Relaxed structures: I-43d Bi4Ge3O12(100) on Fd-3m Si(100)

1 cell of Bi4Ge3O12(100) on 8 of Si(100), with [001] along [001]; the film is strained by +3.8% and +3.8% in the plane and −1.5% along its normal. The learned potential PET-MAD placed the film on the substrate, for up to three pairs of terminations. DFT then relaxed up to 6 Å on each side of the interface, with the rest of the substrate held and the rest of the film rigid, and the same atoms of each slab alone.

The interface (28 Bi, 21 Ge, 16 H, 84 O and 136 Si atoms), relaxed in r2SCAN+rVV10:
285
Lattice="7.6806 7.6806 0 -7.6806 7.6806 0 0 0 57.6" pbc="T T F"
H -1.917 5.5 6.971
H 1.923 5.5 6.971
H -5.758 9.34 6.971
H -1.918 9.34 6.971
H 1.923 9.34 6.971
H 5.763 9.34 6.971
H -1.917 13.18 6.971
H 1.923 13.18 6.971
H -1.926 3.691 8.121
H 1.915 3.691 8.121
H -5.766 7.531 8.121
H -1.926 7.531 8.121
H 1.915 7.531 8.121
H 5.755 7.531 8.121
H -1.926 11.371 8.121
H 1.915 11.371 8.121
Si -1.92 2.223 8.345
Si 1.92 2.223 8.345
Si -5.761 6.063 8.345
Si -1.92 6.063 8.345
Si 1.92 6.063 8.345
Si 5.76 6.063 8.345
Si -1.92 9.904 8.345
Si 1.92 9.904 8.345
Si -0.001 1.895 9.636
Si -3.842 5.736 9.636
Si -0.001 5.736 9.636
Si 3.839 5.736 9.636
Si -3.842 9.576 9.636
Si -0.001 9.576 9.636
Si 3.839 9.576 9.636
Si -0.001 13.416 9.636
Si 0 3.818 10.992
Si -3.84 7.658 10.992
Si 0 7.658 10.992
Si 3.84 7.658 10.992
Si -3.84 11.499 10.992
Si 0 11.499 10.992
Si 3.84 11.498 10.992
Si 0 15.339 10.992
Si -1.92 3.842 12.348
Si 1.92 3.842 12.348
Si -5.761 7.683 12.348
Si -1.921 7.683 12.348
Si 1.92 7.683 12.348
Si 5.76 7.683 12.348
Si -1.92 11.523 12.348
Si 1.92 11.523 12.348
Si -1.92 1.92 13.703
Si 1.92 1.92 13.703
Si -5.76 5.76 13.703
Si -1.92 5.76 13.703
Si 1.92 5.76 13.703
Si 5.76 5.76 13.703
Si -1.92 9.601 13.703
Si 1.92 9.601 13.703
Si 0 1.92 15.06
Si -3.84 5.76 15.06
Si 0 5.76 15.06
Si 3.84 5.76 15.06
Si -3.84 9.601 15.06
Si 0 9.601 15.06
Si 3.84 9.601 15.06
Si 0 13.441 15.06
Si 0 0 16.418
Si -3.84 3.84 16.418
Si 0 3.84 16.418
Si 3.84 3.84 16.418
Si -3.84 7.681 16.418
Si 0 7.681 16.418
Si 3.84 7.681 16.418
Si 0 11.521 16.418
Si -1.92 3.84 17.776
Si 1.92 3.84 17.776
Si -5.76 7.681 17.776
Si -1.92 7.681 17.776
Si 1.92 7.681 17.776
Si 5.76 7.681 17.776
Si -1.92 11.521 17.776
Si 1.92 11.521 17.776
Si -1.92 1.92 19.134
Si 1.92 1.92 19.134
Si -5.76 5.76 19.134
Si -1.92 5.76 19.134
Si 1.92 5.76 19.134
Si 5.76 5.76 19.134
Si -1.92 9.601 19.134
Si 1.92 9.601 19.134
Si 0 1.92 20.492
Si -3.84 5.76 20.492
Si 0 5.76 20.492
Si 3.84 5.76 20.492
Si -3.84 9.601 20.492
Si 0 9.601 20.492
Si 3.84 9.601 20.492
Si 0 13.441 20.492
Si 0 0 21.849
Si -3.84 3.84 21.849
Si 0 3.84 21.849
Si 3.84 3.84 21.849
Si -3.84 7.681 21.849
Si 0 7.681 21.849
Si 3.84 7.681 21.849
Si 0 11.521 21.849
Si -1.92 3.84 23.207
Si 1.92 3.84 23.207
Si -5.76 7.681 23.207
Si -1.92 7.681 23.207
Si 1.92 7.681 23.207
Si 5.76 7.681 23.207
Si -1.92 11.521 23.207
Si 1.92 11.521 23.207
Si -1.92 1.92 24.565
Si 1.92 1.92 24.565
Si -5.76 5.76 24.565
Si -1.92 5.76 24.565
Si 1.92 5.76 24.565
Si 5.76 5.76 24.565
Si -1.92 9.601 24.565
Si 1.92 9.601 24.565
Si -0.025 5.747 25.858
Si -3.836 9.587 25.874
Si 3.847 9.594 25.901
Si 0.002 13.479 25.895
Si -0.011 1.906 25.958
Si -3.824 5.748 25.993
Si 3.862 5.786 25.969
Si -0.005 9.601 25.954
Si -0.084 3.886 27.246
Si -0.073 7.601 27.247
Si -3.795 11.467 27.232
Si 0.038 11.594 27.249
Si -3.836 7.749 27.308
Si 3.884 7.751 27.341
Si 3.883 11.434 27.33
Si 0.017 15.331 27.343
Si 1.895 3.853 28.45
Si 1.854 7.649 28.547
Si -1.869 11.507 28.602
Si 1.938 11.511 28.642
Si -1.947 7.638 28.712
Si -5.723 7.69 28.721
Si -1.902 3.804 28.794
Si 5.813 7.758 28.783
Si 1.229 9.554 29.742
Si 1.399 2.053 29.834
Si 2.195 5.712 29.822
Si -2.647 5.73 29.926
Si -1.222 9.583 29.852
Si -5.099 5.716 29.956
Si 5.391 5.734 29.953
Si -1.088 1.964 30.123
O 3.788 5.677 30.346
O 2.174 2.45 31.259
O -1.378 13.341 31.313
O -3.524 8.007 31.414
O 1.954 13.373 31.5
O -1.372 1.769 31.778
Ge 2.517 9.092 31.821
Bi -0.43 11.212 31.918
Bi 0.387 14.818 31.9
Bi 1.211 5.329 32.337
Ge -4.455 9.143 32.317
O 2.368 7.328 32.414
Bi -2.417 6.378 32.545
O -0.25 7.01 32.549
O -1.03 4.399 32.702
O 0.908 9.636 32.903
O -5.739 8.277 33.203
Ge -1.389 2.792 33.281
O -3.439 10.158 33.262
Ge 0.314 8.222 33.757
O -0.167 14.329 33.844
O -1.122 11.509 33.982
O 4.78 10.27 34.154
Bi 2.876 11.252 34.426
O -0.212 2.297 34.487
Bi 3.595 7.234 34.492
O -1.141 8.433 34.687
O -3.733 5.322 34.787
O 2.67 5.368 34.757
O 1.573 7.968 34.95
Ge -0.643 12.963 34.851
Bi -2.686 9.913 35.234
Bi -6.39 8.631 35.28
O -3.835 8.053 35.488
O 2.466 2.703 35.605
O 5.625 5.841 35.708
O 0.845 12.579 35.704
Ge 2.245 4.366 36.124
Ge -3.502 6.452 36.114
O 2.893 10.697 36.463
O 3.696 7.742 36.611
O 0.653 4.728 36.819
O -1.915 6.083 36.804
Bi -1.158 3.491 36.989
Bi -0.106 7.327 36.984
O 0.221 1.827 37.416
O 3.47 4.551 37.38
O -4.731 6.261 37.372
O -1.488 8.985 37.421
Ge 3.212 9.239 37.397
Bi 5.13 5.93 37.808
Bi 1.288 12.564 37.807
O -1.312 11.802 37.986
O 0.048 14.371 37.975
O 1.719 8.855 38.256
O 4.699 9.632 38.263
Ge 0.342 0.606 38.679
Ge -1.606 10.204 38.686
O -1.112 3.958 39.095
O -0.156 6.863 39.094
O -5.751 8.521 39.41
O -3.196 9.977 39.416
Bi 2.67 3.486 39.584
Bi -3.938 7.322 39.576
O 3.983 5.188 39.977
Ge -0.634 5.41 39.974
O -5.25 5.622 39.99
O 6.833 8.475 39.961
O -0.416 10.02 39.968
Bi 1.285 8.711 40.368
Bi 5.133 9.784 40.374
O 3.941 7.966 40.532
O 2.48 10.526 40.538
O 0.819 4.932 40.852
O -2.086 5.886 40.855
Ge 4.168 6.376 41.261
Ge 2.249 12.113 41.273
O 2.825 3.048 41.691
O -4.087 7.748 41.689
O 5.766 6.083 41.96
O 0.653 12.409 41.975
Bi -1.158 11.171 42.145
Bi -0.106 15.007 42.139
O -4.211 4.551 42.536
O 2.95 6.261 42.528
O 6.192 8.985 42.577
Ge -4.469 9.239 42.553
O 0.221 9.507 42.572
Bi 1.288 4.884 42.962
Bi -2.551 5.93 42.963
O -1.312 4.121 43.141
O 0.048 6.691 43.13
O -5.961 8.855 43.412
O -2.981 9.632 43.419
Ge -1.543 2.525 43.842
Ge 0.279 8.298 43.839
O -0.013 14.458 44.228
O -1.074 11.614 44.262
Bi 3.776 7.309 44.563
O 1.776 8.393 44.725
Bi 2.727 11.283 44.802
O 2.673 5.459 44.906
O 4.712 10.046 44.888
O -0.924 8.445 45.119
O -0.382 2.309 45.158
Ge -0.57 13.024 45.226
O -3.443 5.134 45.252
Bi -6.312 8.596 45.526
Bi -2.636 9.801 45.501
O 5.539 6.288 45.606
O 2.549 2.785 45.662
O -3.813 7.938 45.697
O 1.249 12.775 45.722
Ge 2.44 4.419 46.329
Ge -3.365 6.413 46.521
O 3.429 7.476 46.681
O 2.727 10.615 46.847
Bi 0.358 7.103 46.919
Bi -1.666 2.989 47.008
O 0.904 4.964 46.966
O -0.877 12.319 46.955
O -1.735 6.433 47.164
O 3.822 4.442 47.386
Ge 3.082 9.008 47.559
Bi 5.207 5.98 47.66
O -4.562 6.097 47.725
O 0.016 1.925 47.811
Bi 1.305 12.645 47.85
O 0.241 14.612 47.874
O 4.773 9.287 48.079
O 1.618 8.493 48.335
Ge 0.051 0.606 48.952
O -0.091 0.611 50.574

The strained slab of I-43d Bi4Ge3O12(100) alone (28 Bi, 21 Ge and 84 O atoms), relaxed in r2SCAN+rVV10:
133
Lattice="7.6806 7.6806 0 -7.6806 7.6806 0 0 0 34.56" pbc="T T F"
O 4.273 5.989 6.727
Ge 4.162 6.101 8.349
O -3.747 7.685 8.898
O -4.499 10.856 9.195
O 2.795 6.059 9.431
Bi -0.217 15.034 9.394
O -1.311 1.502 9.51
O 5.481 6.344 9.466
Bi -1.229 11.241 9.603
Ge -4.238 9.146 9.69
O 0.318 9.861 9.847
O -1.649 4.318 10.112
Bi 1.766 4.378 10.257
Bi -2.369 6.414 10.339
O -0.236 6.944 10.321
O 0.116 12.846 10.292
O -5.853 8.805 10.391
O -2.689 9.479 10.558
Ge -1.642 2.684 10.732
Ge 0.343 8.485 10.922
O -0.321 14.987 11.522
O 1.991 8.591 11.564
O 4.509 9.908 11.552
Bi 3.862 7.418 11.719
Bi 2.652 11.079 11.737
O -1.513 11.581 11.656
O -0.363 2.59 12.001
Ge -0.575 13.163 12.019
O -3.671 5.088 12.13
O 2.469 5.659 12.079
O -0.668 8.768 12.35
O 2.41 3.079 12.37
O -3.552 7.765 12.429
Bi -6.516 8.782 12.438
Bi -2.533 9.818 12.681
O 5.667 6.037 13.011
O 0.842 12.673 12.982
Ge 2.254 4.505 13.409
Ge -3.517 6.308 13.392
O 3.615 7.778 13.823
O 2.785 10.723 13.807
O 0.658 4.744 14.111
O -1.91 6.099 14.096
Bi -1.153 3.507 14.282
Bi -0.101 7.343 14.276
O 0.226 1.843 14.708
O 3.475 4.568 14.672
O -4.726 6.277 14.664
O -1.483 9.001 14.713
Ge 3.217 9.255 14.689
Bi 5.135 5.946 15.1
Bi 1.293 12.581 15.099
O -1.307 11.818 15.278
O 0.052 14.388 15.267
O 1.724 8.872 15.548
O 4.704 9.648 15.555
Ge 0.346 0.622 15.971
Ge -1.601 10.221 15.978
O -1.107 3.975 16.387
O -0.151 6.879 16.386
O -5.746 8.537 16.702
O -3.191 9.993 16.708
Bi 2.675 3.503 16.876
Bi -3.933 7.338 16.868
O 3.988 5.204 17.269
Ge -0.628 5.427 17.266
O -5.245 5.638 17.282
O 6.838 8.491 17.253
O -0.411 10.036 17.26
Bi 1.29 8.727 17.66
Bi 5.138 9.8 17.666
O 3.946 7.982 17.824
O 2.485 10.542 17.83
O 0.824 4.948 18.144
O -2.081 5.902 18.147
Ge 4.173 6.393 18.553
Ge 2.254 12.129 18.565
O 2.83 3.065 18.983
O -4.082 7.764 18.981
O 5.771 6.099 19.252
O 0.658 12.425 19.267
Bi -1.153 11.188 19.437
Bi -0.101 15.024 19.431
O -4.206 4.568 19.828
O 2.955 6.277 19.82
Ge -4.464 9.255 19.845
O 6.197 9.001 19.869
O 0.226 9.524 19.864
Bi 1.293 4.9 20.254
Bi -2.546 5.946 20.255
O -1.307 4.138 20.433
O 0.052 6.707 20.422
O -5.956 8.872 20.704
O -2.976 9.648 20.711
Ge -1.538 2.542 21.134
Ge 0.284 8.314 21.131
O -0.008 14.475 21.52
O -1.069 11.63 21.554
Bi 3.781 7.325 21.855
O 1.781 8.409 22.017
Bi 2.732 11.299 22.094
O 2.678 5.476 22.198
O 4.717 10.063 22.18
O -0.919 8.461 22.411
O -0.378 2.326 22.45
O -3.438 5.151 22.544
Ge -0.565 13.041 22.518
Bi -6.307 8.612 22.818
Bi -2.631 9.817 22.793
O 5.544 6.304 22.898
O 2.554 2.801 22.954
O -3.808 7.954 22.989
O 1.254 12.791 23.014
Ge 2.445 4.436 23.621
Ge -3.36 6.429 23.813
O 3.434 7.492 23.974
O 2.732 10.632 24.139
Bi 0.362 7.12 24.211
O -0.872 12.336 24.247
Bi -1.661 3.005 24.3
O 0.909 4.98 24.258
O -1.73 6.449 24.456
O 3.827 4.458 24.678
Ge 3.087 9.024 24.851
Bi 5.212 5.996 24.952
O -4.557 6.113 25.017
O 0.021 1.941 25.103
Bi 1.31 12.661 25.142
O 0.246 14.628 25.166
O 4.778 9.303 25.371
O 1.623 8.509 25.627
Ge 0.056 0.622 26.244
O -0.086 0.627 27.866
